Relaxed structures from a DFT study of the aqueous cleavage of the Si-O bond of Si(CH3)2(OH)-OSi(OH)3 (a cluster model of a low-k organosilicate) by water; 3 further explicit waters

They can include metastable forms and fragments. Learned potentials proposed many of the starting structures.

The reactants' complex (2 C, 18 H, 9 O and 2 Si atoms, singlet), relaxed in B3LYP-D4 in a continuum of water:
31
pbc="F F F"
C 0.397 0.335 -2.928
Si -0.016 1.101 -1.293
C -0.491 2.887 -1.376
O 1.283 1.009 -0.255
O -1.274 0.237 -0.646
Si -2.007 -0.358 0.675
O -1.925 0.674 1.937
O -3.59 -0.643 0.36
O -1.332 -1.786 1.094
O 0.143 -2.956 -0.799
O 1.034 -1.423 2.659
O 0.676 1.357 2.391
O 2.227 -1.485 0.22
H 0.695 -0.718 -2.801
H 1.228 0.873 -3.413
H -0.474 0.366 -3.602
H -0.712 3.279 -0.369
H -1.39 3.019 -2
H 0.321 3.492 -1.811
H 1.718 0.124 -0.151
H -1.025 0.997 2.193
H -4.14 0.097 0.059
H -0.851 -2.293 0.38
H 3.17 -1.709 0.216
H 0.993 -2.535 -0.527
H 0.162 -1.636 2.263
H 1.003 -0.448 2.767
H 1.931 -1.522 1.169
H 0.965 2.177 2.819
H 1 1.395 1.458
H 0.281 -3.909 -0.688

The products' complex (2 C, 18 H, 9 O and 2 Si atoms, singlet), relaxed in B3LYP-D4 in a continuum of water:
31
pbc="F F F"
C 2.863 0.796 -1.551
Si 1.413 -0.34 -1.364
C 1.498 -1.877 -2.392
O 1.328 -0.7 0.264
O -1.146 -1.468 1.239
Si -2.455 -0.976 0.383
O -2.145 -1.203 -1.205
O -2.841 0.573 0.734
O -3.713 -1.931 0.81
O 0.961 1.45 1.926
O -0.579 -0.198 3.514
O -0.015 0.412 -1.794
O -0.829 2.278 0.042
H 3.791 0.3 -1.222
H 2.728 1.708 -0.946
H 2.988 1.095 -2.604
H 2.406 -2.453 -2.151
H 1.524 -1.628 -3.465
H 0.623 -2.522 -2.21
H 0.494 -1.121 0.584
H -1.422 -0.64 -1.576
H -2.177 1.269 0.499
H -4.578 -1.778 0.4
H 1.76 1.923 2.203
H 1.267 0.701 1.356
H -1.338 0.273 3.891
H -0.025 0.499 3.09
H -1.001 -1.048 2.135
H -0.275 1.203 -1.261
H -0.159 2.173 0.763
H -0.947 3.23 -0.092

An intermediate (2 C, 18 H, 9 O and 2 Si atoms, singlet), relaxed in B3LYP-D4 in a continuum of water:
31
pbc="F F F"
C 2.153 0.561 -2.288
Si 0.893 -0.044 -1.027
C 1.441 -1.041 0.479
O -0.799 0.307 -1.246
O 1.037 1.563 -0.1
Si 0.239 2.308 1.052
O -1.246 2.679 0.43
O 1.029 3.636 1.621
O -0.099 1.414 2.406
O -2.398 -1.251 -0.057
O 0.486 -1.566 -1.987
O -1.073 -3.289 -0.801
O -1.932 -0.645 2.405
H 1.648 1.233 -3.005
H 2.957 1.143 -1.811
H 2.607 -0.257 -2.869
H 0.548 -1.367 1.039
H 1.983 -1.953 0.185
H 2.071 -0.461 1.17
H -1.066 1.189 -0.935
H -1.94 3.025 1.01
H 1.495 4.193 0.98
H 0.636 1.167 2.988
H -1.79 -0.583 -0.575
H -2.244 -1.045 0.935
H -0.432 -2.68 -1.305
H 1.294 -2.038 -2.233
H -1.523 -3.82 -1.476
H -1.969 -2.165 -0.277
H -2.718 -0.317 2.868
H -1.286 0.103 2.42

An intermediate (2 C, 18 H, 9 O and 2 Si atoms, singlet), relaxed in B3LYP-D4 in a continuum of water:
31
pbc="F F F"
C -1.371 0.213 -1.907
Si -0.059 -0.242 -0.664
C -0.218 -1.714 0.469
O 1.293 0.707 -0.556
O -0.984 0.877 0.702
Si -0.659 2.436 1.307
O -0.913 2.368 2.936
O -1.929 3.395 0.865
O 0.774 2.818 0.788
O 2.948 -2.629 -1.033
O -3.344 -0.018 1.412
O 3.559 -0.433 0.423
O 0.882 -1.364 -2.005
H -1.198 -0.212 -2.906
H -2.354 -0.136 -1.549
H -1.43 1.309 -1.995
H -1.274 -1.859 0.748
H 0.34 -1.519 1.399
H 0.152 -2.649 0.028
H -1.887 0.505 0.953
H -0.256 1.887 3.46
H -1.991 3.628 -0.073
H 1.177 1.588 -0.043
H 3.298 -1.9 -0.455
H 3.644 -2.804 -1.684
H -3.282 -0.942 1.702
H -3.959 -0.036 0.661
H 3.447 -0.539 1.38
H 2.736 0.028 0.115
H 1.166 -0.886 -2.802
H 1.695 -1.876 -1.676

An intermediate (2 C, 18 H, 9 O and 2 Si atoms, singlet), relaxed in B3LYP-D4 in a continuum of water:
31
pbc="F F F"
C -0.992 0.375 1.782
Si 0.116 0.896 0.356
C 1.588 2.058 0.528
O -1.036 2.188 -0.143
O 1.175 -0.539 0.53
Si 1.854 -1.737 1.301
O 1.01 -2.352 2.572
O 3.285 -1.386 2.037
O 2.085 -2.903 0.139
O -2.223 0.726 -2.82
O -3.575 1.691 -0.683
O 0.714 -2.129 -2.106
O -0.183 0.192 -1.285
H -1.808 1.081 1.99
H -0.388 0.257 2.696
H -1.433 -0.613 1.568
H 2.212 1.761 1.387
H 1.309 3.116 0.64
H 2.224 1.965 -0.369
H -0.705 2.767 -0.846
H 0.065 -2.518 2.441
H 3.989 -1.009 1.49
H 2.474 -3.754 0.389
H -0.968 0.442 -1.876
H -2.59 -0.1 -3.171
H -2.642 1.933 -0.402
H -4.043 2.533 -0.783
H 0.179 -0.716 -1.55
H 1.208 -2.539 -1.358
H -0.015 -2.74 -2.297
H -2.884 1.053 -2.156
